Relaxed structures: GaAs0.75Sb0.25/In0.5Ga0.5P0.8125Sb0.1875 on GaAs(001)

Each layer is strained to the substrate's lattice, and an alloy is one quasirandom cell.

Bulk In0.5Ga0.5P0.8125Sb0.1875, strained in its (001) plane (8 Ga, 8 In, 13 P and 3 Sb atoms), relaxed in r2SCAN+rVV10:
32
Lattice="7.9917 0 0 0 7.9917 0 0 0 11.8034" pbc="T T T"
Ga 3.941 0.004 0.539
Ga 4.003 3.988 0.648
In 0.093 0.117 0.694
Ga 7.939 3.925 0.771
P 2.018 3.937 1.973
P 2.175 0.061 2.079
P 5.931 4.003 2.092
Sb 5.857 7.916 2.239
In 2.162 5.958 3.486
Ga 5.816 5.771 3.63
In 2.07 2.041 3.67
In 5.981 2.14 3.821
Sb 7.922 5.983 5.054
P 0.063 2.025 5.24
P 4.06 5.836 5.188
P 3.979 2.117 5.319
In 4.032 7.959 6.641
Ga 4.009 3.995 6.697
In 7.953 0.065 6.826
In 7.989 3.954 6.853
P 2.162 4.071 8.131
P 5.84 3.979 8.225
P 2.056 7.917 8.228
P 5.925 0.05 8.338
Ga 2.17 5.951 9.518
Ga 5.822 5.982 9.544
In 2.032 2.046 9.639
Ga 5.92 2.048 9.667
Sb 0.013 5.896 10.923
P 7.881 2.142 11.024
P 3.978 5.975 11.038
P 4.07 2.022 11.12

A superlattice of the two layers (18 As, 36 Ga, 12 In, 19 P and 11 Sb atoms), relaxed in r2SCAN:
96
Lattice="7.9917 0 0 0 7.9917 0 0 0 35.3058" pbc="T T T"
Ga 3.908 4.015 0.728
Ga 4.02 7.953 0.725
Ga 7.976 0.129 0.785
Ga 0.123 3.828 0.756
As 2.006 0.006 2.155
As 5.997 0.047 2.23
As 2.011 3.956 2.234
Sb 6.013 3.96 2.239
Ga 1.924 6 3.553
Ga 2.036 1.96 3.652
Ga 6.12 6.092 3.681
Ga 5.967 1.916 3.815
As 0.061 1.971 5.119
As 0.075 6.012 5.129
Sb 3.972 6.001 5.118
As 3.942 1.964 5.184
Ga 0.093 3.986 6.537
Ga 0.107 0.002 6.564
Ga 3.904 3.911 6.639
Ga 3.889 0.059 6.667
As 1.97 0.009 8.114
Sb 6.017 0.007 8.114
As 1.974 3.983 8.11
Sb 6.017 3.98 8.121
Ga 1.978 1.981 9.544
Ga 1.988 6.009 9.529
Ga 6.008 1.987 9.739
Ga 5.995 5.997 9.724
As 0.054 1.975 11.05
As 3.939 1.968 11.034
As 0.051 6.018 11.05
As 3.935 6.024 11.037
Ga 0.09 3.987 12.4
Ga 3.888 3.995 12.387
Ga 0.032 0.015 12.509
Ga 3.954 0.003 12.526
As 6.005 0.024 13.921
As 1.991 3.973 13.88
Sb 5.981 3.999 13.89
As 1.977 0.016 13.984
Ga 1.944 5.94 15.295
Ga 5.988 1.936 15.446
Ga 1.986 2.047 15.386
Ga 6.058 6.087 15.396
As 3.969 2.029 16.836
As 0.005 2.079 16.829
As 0.036 5.899 16.792
Sb 3.963 6.003 16.898
Ga 3.852 0.146 18.33
In 0.129 7.968 18.33
Ga 4.006 3.891 18.411
Ga 7.966 4.004 18.351
P 1.99 3.943 19.667
P 2.111 0.069 19.85
P 5.983 3.988 19.755
Sb 5.877 7.946 19.883
In 2.177 5.942 21.203
Ga 5.809 5.787 21.268
In 2.001 2.069 21.389
In 6.04 2.139 21.504
Sb 7.905 5.995 22.723
P 4.085 5.841 22.868
P 0.055 2.038 22.994
P 3.99 2.126 22.955
In 4.037 7.979 24.306
Ga 4.02 3.99 24.357
In 7.954 0.051 24.528
In 7.982 3.993 24.554
P 2.174 4.077 25.798
P 5.83 3.983 25.902
P 2.068 7.92 25.908
P 5.918 0.051 26.02
Ga 2.184 5.95 27.192
Ga 5.817 5.979 27.218
In 2.04 2.055 27.315
Ga 5.919 2.057 27.339
Sb 0.014 5.88 28.585
P 7.88 2.165 28.69
P 3.985 5.972 28.714
P 4.079 2.029 28.802
Ga 3.957 7.99 30.007
In 0.076 0.121 30.12
Ga 4.006 3.997 30.137
Ga 7.937 3.93 30.27
P 2.157 0.053 31.486
P 2.022 3.941 31.466
P 5.924 4.029 31.603
Sb 5.877 7.902 31.707
In 2.119 5.997 32.935
In 2.086 1.99 33.098
Ga 5.84 5.796 33.164
In 5.95 2.127 33.279
P 4.011 5.949 34.644
Sb 7.955 5.966 34.621
P 0.068 1.983 34.652
P 3.957 2.008 34.793
